Relaxed surfaces of YAlS3 (Pnma)

Miller indices refer to the conventional cell with roughly a = 6.8 Å, b = 9.1 Å, c = 6.2 Å. A slab's termination, or an adsorbate's site, needn't be the most stable one. Unless it was free, the lattice is the bulk crystal's, which may come from another functional.

A (121) slab (16 Al, 48 S and 16 Y atoms), relaxed in r2SCAN+rVV10 with the first 32 atoms held:
80
Lattice="9.2075 0 0 -0.778 12.8636 0 0 0 27.5449" pbc="T T F"
S 0.151 4.76 11.364
Y 0.034 1.921 11.72
Y 4.331 1.682 11.954
S 4.366 11.918 12.103
Al 2.496 4.684 12.165
Al 7.1 4.684 12.165
S -0.151 10.315 12.226
Al 2.107 11.116 12.165
Al 6.711 11.116 12.165
Y 0.662 7.686 12.375
Y 4.959 7.448 12.609
S 4.842 4.609 12.965
S 7.483 6.762 13.283
S 2.075 2.679 13.409
S 2.918 9.123 13.397
S 8.152 0.146 13.464
S 7.911 3.418 14.136
S 1.833 5.95 14.081
S 6.289 9.837 14.148
S 1.725 12.198 14.262
S 5.144 1.488 14.58
Y 4.249 11.513 14.936
Y -0.662 11.274 15.17
S 0.151 8.646 15.319
Al 2.885 1.413 15.38
Al 7.489 1.413 15.38
S 4.842 7.043 15.442
Al 2.496 7.844 15.38
Al 7.1 7.844 15.38
Y 5.655 4.414 15.591
Y 0.744 4.176 15.825
S 0.627 1.337 16.18
S 6.39 4.077 7.467
S 1.064 12.664 7.522
S 1.83 6.026 7.663
S 7.148 9.961 7.775
S 4.544 7.977 8.083
S 5.164 0.742 8.566
Y 4.302 5.323 8.603
Al 6.818 2.346 8.837
Y 8.71 5.099 8.759
Al 2.896 1.043 8.937
S 9.053 2.43 8.863
Al 2.299 7.808 9.03
Y 5.057 11.018 9.142
Al 6.704 8.217 9.165
Y -0.01 10.988 9.264
S -0.11 7.907 9.631
S 2.524 9.995 9.873
S 3.138 3.221 9.976
S 6.383 6.049 10.208
S 7.165 12.407 10.296
S 2.971 6.606 10.943
S 2.181 0.208 10.981
S 5.924 9.282 10.99
S 6.656 2.652 11.118
S 3.329 3.445 16.427
S 7.804 5.889 16.564
S 3.283 9.678 16.555
S 6.236 12.354 16.602
S 2.043 6.554 17.249
S 3.602 0.048 17.337
S 6.847 2.876 17.569
S 6.684 8.965 17.672
S 0.11 11.053 17.914
Y 0.01 7.972 18.281
Y 4.15 7.942 18.403
Al 2.504 10.743 18.38
Al 6.908 11.152 18.515
Al 7.09 5.054 18.608
S 0.932 3.667 18.682
Al 3.167 3.751 18.708
Y 1.276 0.998 18.786
Y 5.683 0.774 18.942
S 4.822 5.354 18.978
S 4.663 10.983 19.462
S 2.059 9 19.77
S 8.156 0.07 19.882
S 8.144 6.296 20.023
S 3.596 2.02 20.078

A (121) slab (16 Al, 48 S and 16 Y atoms), relaxed in r2SCAN+rVV10 with the first 32 atoms held:
80
Lattice="9.2075 0 0 -0.778 12.8636 0 0 0 28.7785" pbc="T T F"
S 0.151 11.08 11.981
Y 0.034 8.241 12.337
Y 4.331 8.003 12.571
S 5.144 5.374 12.72
S 0.627 3.771 12.843
Al 2.885 4.573 12.782
Al 7.489 4.573 12.782
Al 2.496 11.004 12.782
Al 7.1 11.004 12.782
Y 1.44 1.143 12.992
Y 5.737 0.904 13.226
S 4.842 10.929 13.582
S 8.26 0.219 13.9
S 3.696 2.58 14.014
S 2.075 8.999 14.026
S 8.152 6.466 14.081
S 1.833 12.271 14.698
S 7.067 3.294 14.765
S 7.911 9.738 14.753
S 2.503 5.655 14.878
S 5.144 7.808 15.197
Y 5.027 4.969 15.552
Y 0.116 4.731 15.787
S 0.929 2.102 15.935
Al 3.274 1.301 15.997
Al 7.878 1.301 15.997
Al 2.885 7.733 15.997
Al 7.489 7.733 15.997
S 5.62 0.499 16.058
Y 5.655 10.734 16.207
Y 0.744 10.496 16.442
S 0.627 7.657 16.797
S 7.053 12.695 7.624
S 7.87 3.473 8.257
S 6.661 9.586 8.305
S 2.041 12.064 8.378
S 5.133 1.613 8.728
Y 4.809 11.635 8.834
Al 7.567 1.407 9.181
Y -0.482 11.282 9.231
S 4.575 6.848 9.411
S 0.499 8.572 9.391
Al 3.067 1.063 9.654
Al 6.575 7.928 9.733
Y 5.655 4.198 9.79
Al 2.56 7.991 9.907
S 0.716 1.241 10.196
Y 0.412 3.966 10.163
S 3.095 3.496 10.511
S 7.781 5.973 10.643
S 3.48 9.841 10.803
S 6.34 12.306 10.896
S 6.994 2.699 11.499
S 2.028 6.519 11.574
S 3.667 0.169 11.68
S 6.723 8.86 11.798
S 3.262 9.877 16.98
S 7.097 5.705 17.099
S 7.957 12.218 17.204
S 3.769 3.174 17.279
S 3.646 6.431 17.882
S 6.506 8.896 17.976
S 2.205 12.764 18.136
S 7.668 2.378 18.267
Y 1.144 1.908 18.616
S 0.84 4.633 18.583
Al 7.426 10.746 18.872
Y 5.109 1.676 18.988
Al 3.411 10.809 19.046
Al 7.696 4.811 19.125
S 0.279 10.165 19.387
S 5.41 11.889 19.367
Y 1.26 7.455 19.547
Al 3.196 4.467 19.597
Y 5.176 7.102 19.944
S 5.63 4.26 20.051
S 7.945 6.673 20.4
S 2.894 2.401 20.522
S 3.324 9.151 20.473
S 2.932 6.042 21.155

A (100) slab (8 Al, 24 S and 8 Y atoms), relaxed in r2SCAN+rVV10:
40
Lattice="6.2296 0 0 0 9.0166 0 0 0 27.9645" pbc="T T F"
S 5.174 4.763 7.767
S 5.174 8.762 7.767
S 2.351 6.762 8.396
Y 5.973 2.254 8.639
S 3.354 2.254 8.766
Al 3.301 4.745 9.055
Al 3.301 8.78 9.055
Y 6.099 6.762 9.424
S 1.195 0.464 10.198
S 1.195 4.045 10.198
S 4.251 5.055 11.136
S 4.251 8.47 11.136
Y 2.878 2.254 11.545
S 0.83 6.762 12.032
S 5.498 2.254 12.305
Al 0.072 4.56 12.269
Al 0.072 8.965 12.269
Y 3.309 6.762 13.088
S 2.019 0.529 13.549
S 2.019 3.98 13.549
S 5.134 5.037 14.415
S 5.134 8.488 14.415
Y 0.194 2.254 14.877
Al 3.187 0.052 15.696
Al 3.187 4.457 15.696
S 2.383 6.762 15.66
S 3.945 2.254 15.932
Y 5.993 6.762 16.419
S 1.136 0.546 16.828
S 1.136 3.962 16.828
S 4.31 4.972 17.766
S 4.31 8.553 17.766
Y 2.984 2.254 18.541
Al 0.187 0.237 18.909
Al 0.187 4.271 18.909
S 0.239 6.762 19.199
Y 2.858 6.762 19.326
S 5.466 2.254 19.569
S 2.059 0.255 20.197
S 2.059 4.253 20.197

A (101) slab (12 Al, 36 S and 12 Y atoms), relaxed in r2SCAN+rVV10:
60
Lattice="9.0166 0 0 0 9.2075 0 0 0 29.0791" pbc="T T F"
S 0.526 1.473 7.643
S 3.983 1.473 7.643
Y 2.254 3.497 8.248
Y 2.254 9.02 8.72
S 2.254 6.231 8.859
S 4.929 4.227 9.189
S 8.596 4.227 9.189
S 6.762 1.135 9.454
Al 4.661 1.95 9.791
Al 8.864 1.95 9.791
Al 0.098 6.246 10.149
Al 4.41 6.246 10.149
S 2.254 2.17 10.486
S 6.762 6.717 10.486
S 0.414 8.488 10.64
S 4.094 8.488 10.64
Y 6.762 4.156 11.472
Y 6.762 9.108 11.829
S 5 2.169 12.21
S 8.525 2.169 12.21
S 0.579 5.459 12.27
S 3.929 5.459 12.27
Y 2.254 7.774 12.613
Y 2.254 3.37 12.91
S 2.254 0.906 13.926
S 5.037 8.28 13.911
S 8.488 8.28 13.911
S 6.762 5.26 14.019
Al 0 1.329 14.54
Al 4.508 1.329 14.54
Al 0 5.933 14.54
Al 4.508 5.933 14.54
S 2.254 6.606 15.06
S 6.762 1.753 15.153
S 0.529 3.586 15.168
S 3.979 3.586 15.168
Y 6.762 8.497 16.169
Y 6.762 4.092 16.466
S 5.088 6.407 16.809
S 8.437 6.407 16.809
S 0.491 0.49 16.869
S 4.017 0.49 16.869
Y 2.254 2.758 17.25
Y 2.254 7.71 17.607
S 4.922 3.379 18.439
S 8.603 3.379 18.439
S 6.762 0.489 18.593
S 2.254 5.149 18.593
Al 4.607 5.62 18.93
Al 8.918 5.62 18.93
Al 0.153 0.709 19.288
Al 4.355 0.709 19.288
S 2.254 1.523 19.625
S 0.421 7.64 19.89
S 4.087 7.64 19.89
S 6.762 5.635 20.22
Y 6.762 2.846 20.359
Y 6.762 8.369 20.831
S 5.034 1.186 21.436
S 8.491 1.186 21.436

A (110) slab (8 Al, 24 S and 8 Y atoms), relaxed in r2SCAN+rVV10 with the first 14 atoms held:
40
Lattice="6.2296 0 0 0 11.2814 0 0 0 26.4428" pbc="T T F"
S 5.095 6.986 11.181
Al 0 2.509 11.867
Al 3.115 8.15 11.867
S 1.134 9.313 12.552
Y 2.888 0.292 12.669
S 2.342 6.234 13.069
S 1.981 2.845 13.175
S 5.095 4.211 13.268
S 5.457 0.822 13.374
Y 6.003 6.763 13.773
S 4.249 9.024 13.891
Al 3.115 4.547 14.576
Al 0 10.187 14.576
S 1.981 0.069 15.262
S 2.399 1.82 7.469
S 5.276 11.166 7.987
S 4.798 4.885 8.367
Y 0.048 2.335 8.456
Al 3.392 0.647 9.03
S 1.761 7.456 9.447
Al 0.12 5.94 9.512
Y 0.118 9.626 9.988
S 1.034 4.075 10.378
S 1.178 0.795 10.55
S 4.276 2.168 10.618
S 3.74 9.987 10.559
Y 3.537 4.736 10.939
Y 0.422 2.32 15.504
S 1.162 4.888 15.825
S 4.293 6.26 15.893
S 0.626 8.35 15.884
S 4.149 2.981 16.065
Y 3.233 8.711 16.455
Al 3.235 1.116 16.93
S 4.876 10.881 16.996
Al 0.277 6.409 17.413
Y 3.163 4.721 17.986
S 1.683 2.171 18.076
S 2.161 7.171 18.456
S 5.514 5.236 18.973
